Relaxed crystal structures

Li3Mg5PbBi3 (R3m), relaxed in r2SCAN:
{"group": "R3m", "cell": {"a": 4.801, "c": 47.163}, "sites": [["Li", "3a", 0, 0, 0], ["Li", "3a", 0, 0, 0.25], ["Li", "3a", 0, 0, 0.4998], ["Mg", "3a", 0, 0, 0.1237], ["Mg", "3a", 0, 0, 0.3741], ["Mg", "3a", 0, 0, 0.6247], ["Mg", "3a", 0, 0, 0.7482], ["Mg", "3a", 0, 0, 0.8752], ["Pb", "3a", 0, 0, 0.0617], ["Bi", "3a", 0, 0, 0.3116], ["Bi", "3a", 0, 0, 0.562], ["Bi", "3a", 0, 0, 0.8126]]}

Li3Mg5PbBi3 (R3m), relaxed in r2SCAN:
{"group": "R3m", "cell": {"a": 9.624, "c": 11.768}, "sites": [["Pb", "3a", 0, 0, 0], ["Bi", "9b", 0.1665, 0.8335, 0.333], ["Mg", "3a", 0, 0, 0.2421], ["Mg", "9b", 0.1704, 0.8296, 0.5859], ["Mg", "3a", 0, 0, 0.7563], ["Li", "9b", 0.8301, 0.1699, 0.4145]]}
